Relaxed structures from a DFT study of TiCp adsorbed on N/Ti-terminated TiN(100)

They can include metastable forms and reference structures, such as a clean host or a free molecule. Learned potentials proposed many of the starting structures, and made any amorphous part.

A slab (C5H5N48Ti49), relaxed in rev-vdW-DF2 with the first 48 atoms held:
107
Lattice="10.7848 0 0 -4.148 9.9552 0 0 0 25" pbc="T T F"
N 0.01 0 6
Ti 2.084 0.415 6
N 4.158 0.83 6
Ti 6.232 1.244 6
N 8.306 1.659 6
Ti -0.405 2.074 6
N 1.669 2.489 6
Ti 3.743 2.904 6
N 5.817 3.318 6
Ti 7.891 3.733 6
N -0.82 4.148 6
Ti 1.254 4.563 6
N 3.328 4.978 6
Ti 5.402 5.392 6
N 7.476 5.807 6
Ti -1.234 6.222 6
N 0.84 6.637 6
Ti 2.914 7.052 6
N 4.988 7.466 6
Ti 7.062 7.881 6
N -1.649 8.296 6
Ti 0.425 8.711 6
N 2.499 9.126 6
Ti 4.573 9.54 6
Ti 0.01 0 8.115
N 2.084 0.415 8.115
Ti 4.158 0.83 8.115
N 6.232 1.244 8.115
Ti 8.306 1.659 8.115
N -0.405 2.074 8.115
Ti 1.669 2.489 8.115
N 3.743 2.904 8.115
Ti 5.817 3.318 8.115
N 7.891 3.733 8.115
Ti -0.82 4.148 8.115
N 1.254 4.563 8.115
Ti 3.328 4.978 8.115
N 5.402 5.392 8.115
Ti 7.476 5.807 8.115
N -1.234 6.222 8.115
Ti 0.84 6.637 8.115
N 2.914 7.052 8.115
Ti 4.988 7.466 8.115
N 7.062 7.881 8.115
Ti -1.649 8.296 8.115
N 0.425 8.711 8.115
Ti 2.499 9.126 8.115
N 4.573 9.54 8.115
Ti 2.083 0.41 10.202
N 4.172 0.82 10.232
Ti 6.252 1.245 10.214
N 1.678 2.483 10.217
Ti 3.747 2.907 10.201
N 5.817 3.318 10.235
Ti 7.886 3.729 10.201
N -0.828 4.153 10.214
Ti 5.38 5.392 10.215
N 7.461 5.817 10.231
Ti -1.233 6.229 10.199
Ti 2.904 7.037 10.224
N 4.982 7.47 10.241
Ti 7.055 7.901 10.214
N -1.649 8.296 10.235
Ti 0.433 8.691 10.216
N 2.505 9.122 10.241
Ti 4.582 9.555 10.224
N 0.014 0.013 10.262
N 8.316 1.668 10.261
Ti -0.389 2.095 10.306
Ti 1.239 4.54 10.303
N 3.318 4.969 10.26
N 0.836 6.623 10.258
Ti 4.218 0.789 12.223
Ti 1.849 2.374 12.231
Ti 5.816 3.318 12.225
Ti -1.002 4.275 12.231
Ti 7.413 5.849 12.22
Ti 4.97 7.478 12.235
Ti -1.648 8.298 12.225
Ti 2.515 9.114 12.234
Ti 8.276 1.65 12.262
Ti 3.357 4.984 12.263
Ti 0.839 6.664 12.259
Ti -4.131 9.925 12.264
N 2.125 0.381 12.37
N 6.252 1.24 12.386
N 3.79 2.88 12.369
N 7.843 3.757 12.373
N 5.383 5.396 12.387
N -1.274 6.257 12.374
N 2.904 7.036 12.404
N 7.05 7.898 12.386
N 0.435 8.695 12.387
N 4.582 9.554 12.402
N -0.36 2.139 12.537
N 1.211 4.5 12.522
Ti 0.397 3.328 14.062
H -1.916 4.601 15.617
H 0.365 6.049 15.594
C -0.913 4.218 15.79
C 0.288 4.985 15.811
C -0.57 2.876 16.141
C 1.362 4.122 16.137
H 9.521 2.043 16.235
H 2.411 4.403 16.203
C 0.841 2.814 16.33
H 1.417 1.933 16.601

A slab (C5H5N48Ti49, net moment 1.7 μB), relaxed in rev-vdW-DF2 with the first 48 atoms held:
107
Lattice="10.7848 0 0 -4.148 9.9552 0 0 0 25" pbc="T T F"
N 0.01 0 6
Ti 2.084 0.415 6
N 4.158 0.83 6
Ti 6.232 1.244 6
N 8.306 1.659 6
Ti -0.405 2.074 6
N 1.669 2.489 6
Ti 3.743 2.904 6
N 5.817 3.318 6
Ti 7.891 3.733 6
N -0.82 4.148 6
Ti 1.254 4.563 6
N 3.328 4.978 6
Ti 5.402 5.392 6
N 7.476 5.807 6
Ti -1.234 6.222 6
N 0.84 6.637 6
Ti 2.914 7.052 6
N 4.988 7.466 6
Ti 7.062 7.881 6
N -1.649 8.296 6
Ti 0.425 8.711 6
N 2.499 9.126 6
Ti 4.573 9.54 6
Ti 0.01 0 8.115
N 2.084 0.415 8.115
Ti 4.158 0.83 8.115
N 6.232 1.244 8.115
Ti 8.306 1.659 8.115
N -0.405 2.074 8.115
Ti 1.669 2.489 8.115
N 3.743 2.904 8.115
Ti 5.817 3.318 8.115
N 7.891 3.733 8.115
Ti -0.82 4.148 8.115
N 1.254 4.563 8.115
Ti 3.328 4.978 8.115
N 5.402 5.392 8.115
Ti 7.476 5.807 8.115
N -1.234 6.222 8.115
Ti 0.84 6.637 8.115
N 2.914 7.052 8.115
Ti 4.988 7.466 8.115
N 7.062 7.881 8.115
Ti -1.649 8.296 8.115
N 0.425 8.711 8.115
Ti 2.499 9.126 8.115
N 4.573 9.54 8.115
N 0.009 -0.001 10.239
Ti 2.084 0.42 10.217
N 4.16 0.831 10.241
Ti 6.231 1.245 10.213
N 8.306 1.658 10.239
Ti -0.397 2.085 10.226
N 1.67 2.49 10.25
Ti 3.73 2.912 10.229
N 5.817 3.317 10.241
Ti 7.896 3.735 10.217
N -0.819 4.149 10.25
Ti 5.397 5.39 10.217
N 7.477 5.809 10.241
Ti -1.221 6.213 10.229
Ti 2.906 7.04 10.226
N 4.988 7.467 10.239
Ti 7.063 7.88 10.213
N -1.651 8.295 10.241
Ti 0.425 8.705 10.217
N 2.5 9.126 10.239
Ti 4.573 9.54 10.21
Ti 1.254 4.563 10.306
N 3.328 4.976 10.25
N 0.839 6.636 10.25
Ti 4.173 0.829 12.234
Ti 8.305 1.645 12.232
Ti 5.823 3.305 12.234
Ti 7.47 5.821 12.234
Ti 4.989 7.481 12.232
Ti -1.664 8.297 12.234
Ti 2.512 9.132 12.232
Ti 6.634 9.949 12.232
Ti 1.684 2.412 12.281
Ti -0.896 4.133 12.28
Ti 3.406 4.993 12.281
Ti 0.825 6.713 12.281
N 2.084 0.407 12.392
N 6.233 1.244 12.382
N -0.419 2.052 12.377
N 3.764 2.889 12.379
N 7.884 3.73 12.392
N 1.255 4.563 12.38
N 5.41 5.395 12.392
N -1.255 6.236 12.379
N 2.928 7.074 12.377
N 7.061 7.882 12.382
N 0.425 8.718 12.392
N 4.573 9.54 12.385
Ti 1.249 4.559 14.301
H 0.716 2.312 16.333
C 0.947 3.374 16.34
H -1.079 4.332 16.256
C 0.003 4.438 16.287
C 0.726 5.666 16.314
H 0.295 6.664 16.302
H 3.183 3.392 16.429
C 2.245 3.943 16.401
C 2.111 5.354 16.385
H 2.928 6.073 16.408

A slab (C5H5N48Ti49), relaxed in rev-vdW-DF2 with the first 48 atoms held:
107
Lattice="10.7848 0 0 -4.148 9.9552 0 0 0 25" pbc="T T F"
N 0.01 0 6
Ti 2.084 0.415 6
N 4.158 0.83 6
Ti 6.232 1.244 6
N 8.306 1.659 6
Ti -0.405 2.074 6
N 1.669 2.489 6
Ti 3.743 2.904 6
N 5.817 3.318 6
Ti 7.891 3.733 6
N -0.82 4.148 6
Ti 1.254 4.563 6
N 3.328 4.978 6
Ti 5.402 5.392 6
N 7.476 5.807 6
Ti -1.234 6.222 6
N 0.84 6.637 6
Ti 2.914 7.052 6
N 4.988 7.466 6
Ti 7.062 7.881 6
N -1.649 8.296 6
Ti 0.425 8.711 6
N 2.499 9.126 6
Ti 4.573 9.54 6
Ti 0.01 0 8.115
N 2.084 0.415 8.115
Ti 4.158 0.83 8.115
N 6.232 1.244 8.115
Ti 8.306 1.659 8.115
N -0.405 2.074 8.115
Ti 1.669 2.489 8.115
N 3.743 2.904 8.115
Ti 5.817 3.318 8.115
N 7.891 3.733 8.115
Ti -0.82 4.148 8.115
N 1.254 4.563 8.115
Ti 3.328 4.978 8.115
N 5.402 5.392 8.115
Ti 7.476 5.807 8.115
N -1.234 6.222 8.115
Ti 0.84 6.637 8.115
N 2.914 7.052 8.115
Ti 4.988 7.466 8.115
N 7.062 7.881 8.115
Ti -1.649 8.296 8.115
N 0.425 8.711 8.115
Ti 2.499 9.126 8.115
N 4.573 9.54 8.115
N 4.167 0.823 10.217
Ti 6.236 1.248 10.202
N 8.306 1.659 10.235
Ti -0.411 2.069 10.2
N 1.661 2.495 10.215
Ti 7.87 3.732 10.214
N -0.835 4.158 10.231
Ti 1.257 4.57 10.201
Ti 5.393 5.378 10.224
N 7.471 5.811 10.242
Ti -1.242 6.242 10.215
N 0.84 6.637 10.235
Ti 2.921 7.033 10.215
N 4.994 7.462 10.241
Ti 7.071 7.895 10.224
Ti 0.423 8.706 10.201
N 2.513 9.116 10.232
Ti 4.593 9.54 10.215
N 0.021 0.008 10.258
Ti 2.099 0.437 10.303
Ti 3.729 2.881 10.305
N 5.807 3.31 10.262
N 3.325 4.965 10.261
N -1.646 8.309 10.261
Ti 4.331 0.712 12.23
Ti 8.304 1.657 12.225
Ti 1.484 2.61 12.232
Ti -0.883 4.19 12.218
Ti 7.459 5.819 12.235
Ti 0.84 6.639 12.225
Ti 5.004 7.456 12.234
Ti 2.558 9.086 12.223
Ti 5.848 3.323 12.264
Ti 3.327 5.008 12.261
Ti -1.643 8.266 12.263
Ti 6.621 9.944 12.259
N 6.278 1.22 12.369
N -0.452 2.097 12.374
N 7.871 3.737 12.386
N 1.214 4.598 12.373
N 5.393 5.378 12.403
N -1.245 6.239 12.387
N 2.925 7.035 12.386
N 7.072 7.896 12.404
N 0.465 8.677 12.368
N 4.591 9.537 12.387
N 2.125 0.477 12.524
N 3.701 2.838 12.535
Ti 2.885 1.679 14.062
H 0.717 3.398 15.382
H 0.356 0.728 15.609
C 1.48 2.669 15.644
C 1.283 1.265 15.804
C 2.829 2.957 16.02
H 3.292 3.942 16.033
C 2.504 0.69 16.233
C 3.465 1.729 16.36
H -1.462 9.588 16.41
H 4.497 1.605 16.678

A slab (C5H5N48Ti49, net moment 1.7 μB), relaxed in rev-vdW-DF2 with the first 48 atoms held:
107
Lattice="10.7848 0 0 -4.148 9.9552 0 0 0 25" pbc="T T F"
N 0.01 0 6
Ti 2.084 0.415 6
N 4.158 0.83 6
Ti 6.232 1.244 6
N 8.306 1.659 6
Ti -0.405 2.074 6
N 1.669 2.489 6
Ti 3.743 2.904 6
N 5.817 3.318 6
Ti 7.891 3.733 6
N -0.82 4.148 6
Ti 1.254 4.563 6
N 3.328 4.978 6
Ti 5.402 5.392 6
N 7.476 5.807 6
Ti -1.234 6.222 6
N 0.84 6.637 6
Ti 2.914 7.052 6
N 4.988 7.466 6
Ti 7.062 7.881 6
N -1.649 8.296 6
Ti 0.425 8.711 6
N 2.499 9.126 6
Ti 4.573 9.54 6
Ti 0.01 0 8.115
N 2.084 0.415 8.115
Ti 4.158 0.83 8.115
N 6.232 1.244 8.115
Ti 8.306 1.659 8.115
N -0.405 2.074 8.115
Ti 1.669 2.489 8.115
N 3.743 2.904 8.115
Ti 5.817 3.318 8.115
N 7.891 3.733 8.115
Ti -0.82 4.148 8.115
N 1.254 4.563 8.115
Ti 3.328 4.978 8.115
N 5.402 5.392 8.115
Ti 7.476 5.807 8.115
N -1.234 6.222 8.115
Ti 0.84 6.637 8.115
N 2.914 7.052 8.115
Ti 4.988 7.466 8.115
N 7.062 7.881 8.115
Ti -1.649 8.296 8.115
N 0.425 8.711 8.115
Ti 2.499 9.126 8.115
N 4.573 9.54 8.115
N 0.008 -0.001 10.241
Ti 2.084 0.409 10.217
N 4.159 0.83 10.239
Ti 6.232 1.244 10.21
N 8.305 1.659 10.239
Ti -0.405 2.08 10.217
N 1.671 2.49 10.241
Ti 3.742 2.905 10.213
N 5.817 3.317 10.239
Ti 7.899 3.744 10.227
Ti 1.241 4.571 10.229
N 3.328 4.976 10.241
Ti 5.408 5.395 10.217
N 7.477 5.809 10.25
Ti 2.908 7.049 10.217
N 4.988 7.468 10.241
Ti 7.074 7.872 10.229
N -1.651 8.295 10.25
Ti 0.417 8.7 10.226
N 2.499 9.127 10.239
Ti 4.574 9.54 10.213
N -0.819 4.149 10.25
Ti -1.235 6.222 10.306
N 0.839 6.635 10.25
Ti 10.78 0.001 12.234
Ti 4.171 0.836 12.232
Ti 8.292 1.653 12.232
Ti 1.684 2.488 12.234
Ti 5.816 3.304 12.232
Ti 3.334 4.964 12.234
Ti 4.981 7.48 12.234
Ti 2.499 9.14 12.232
Ti -0.804 4.071 12.281
Ti 7.399 5.792 12.28
Ti 0.916 6.652 12.281
Ti -1.664 8.373 12.28
N 2.084 0.422 12.392
N 6.232 1.244 12.385
N -0.405 2.066 12.392
N 3.744 2.903 12.382
N 7.876 3.711 12.377
N 1.275 4.549 12.379
N 5.395 5.389 12.392
N -1.235 6.222 12.38
N 2.92 7.054 12.392
N 7.04 7.895 12.379
N 0.439 8.732 12.378
N 4.571 9.541 12.382
Ti -1.24 6.225 14.301
C -0.101 6.654 16.312
H 7.34 6.903 16.349
H 0.925 7.013 16.302
C -1.275 7.463 16.301
H -1.305 8.549 16.28
H 0.147 4.426 16.385
H 8.239 4.365 16.416
C -1.928 5.261 16.395
C -0.511 5.292 16.37
C -2.402 6.596 16.352

A slab (C5H5N48Ti49, net moment 1.7 μB), relaxed in rev-vdW-DF2 with the first 48 atoms held:
107
Lattice="10.7848 0 0 -4.148 9.9552 0 0 0 25" pbc="T T F"
N 0.01 0 6
Ti 2.084 0.415 6
N 4.158 0.83 6
Ti 6.232 1.244 6
N 8.306 1.659 6
Ti -0.405 2.074 6
N 1.669 2.489 6
Ti 3.743 2.904 6
N 5.817 3.318 6
Ti 7.891 3.733 6
N -0.82 4.148 6
Ti 1.254 4.563 6
N 3.328 4.978 6
Ti 5.402 5.392 6
N 7.476 5.807 6
Ti -1.234 6.222 6
N 0.84 6.637 6
Ti 2.914 7.052 6
N 4.988 7.466 6
Ti 7.062 7.881 6
N -1.649 8.296 6
Ti 0.425 8.711 6
N 2.499 9.126 6
Ti 4.573 9.54 6
Ti 0.01 0 8.115
N 2.084 0.415 8.115
Ti 4.158 0.83 8.115
N 6.232 1.244 8.115
Ti 8.306 1.659 8.115
N -0.405 2.074 8.115
Ti 1.669 2.489 8.115
N 3.743 2.904 8.115
Ti 5.817 3.318 8.115
N 7.891 3.733 8.115
Ti -0.82 4.148 8.115
N 1.254 4.563 8.115
Ti 3.328 4.978 8.115
N 5.402 5.392 8.115
Ti 7.476 5.807 8.115
N -1.234 6.222 8.115
Ti 0.84 6.637 8.115
N 2.914 7.052 8.115
Ti 4.988 7.466 8.115
N 7.062 7.881 8.115
Ti -1.649 8.296 8.115
N 0.425 8.711 8.115
Ti 2.499 9.126 8.115
N 4.573 9.54 8.115
N 0.011 0.001 10.239
Ti 2.085 0.414 10.213
N 4.157 0.828 10.241
Ti 6.232 1.238 10.217
N 8.307 1.66 10.239
Ti -0.405 2.074 10.21
N 1.669 2.488 10.239
Ti 3.743 2.909 10.217
N 5.819 3.319 10.241
Ti 7.89 3.734 10.213
N -0.82 4.147 10.239
Ti 1.262 4.574 10.226
N 3.33 4.979 10.25
Ti 5.389 5.401 10.229
N 7.476 5.805 10.241
Ti -1.229 6.224 10.217
N 4.987 7.465 10.25
Ti 7.057 7.879 10.217
N -1.649 8.298 10.241
Ti 0.438 8.702 10.229
Ti 4.566 9.529 10.226
N 0.84 6.638 10.251
Ti 2.914 7.051 10.306
N 2.498 9.124 10.251
Ti 0.011 0.015 12.232
Ti 4.144 0.83 12.234
Ti 8.319 1.665 12.232
Ti 1.656 2.482 12.232
Ti 5.832 3.317 12.234
Ti -0.82 4.133 12.232
Ti 7.483 5.794 12.234
Ti -1.655 8.309 12.234
Ti 3.344 4.9 12.28
Ti 0.763 6.621 12.281
Ti 5.065 7.482 12.28
Ti 2.484 9.201 12.281
N 2.083 0.415 12.382
N 6.232 1.251 12.392
N -0.405 2.074 12.385
N 3.744 2.895 12.392
N 7.892 3.732 12.382
N 1.24 4.54 12.377
N 5.424 5.378 12.379
N -1.241 6.219 12.392
N 2.914 7.051 12.381
N 7.069 7.884 12.392
N 0.405 8.724 12.379
N 4.588 9.562 12.378
Ti 2.929 7.047 14.301
H 4.592 5.423 16.343
C 4.06 7.598 16.299
H 5.033 8.083 16.268
C 2.794 8.252 16.31
H 2.629 9.326 16.302
H 1.933 5.015 16.423
C 2.429 5.983 16.397
C 3.829 6.197 16.353
C 1.786 7.248 16.371
H 0.712 7.419 16.396
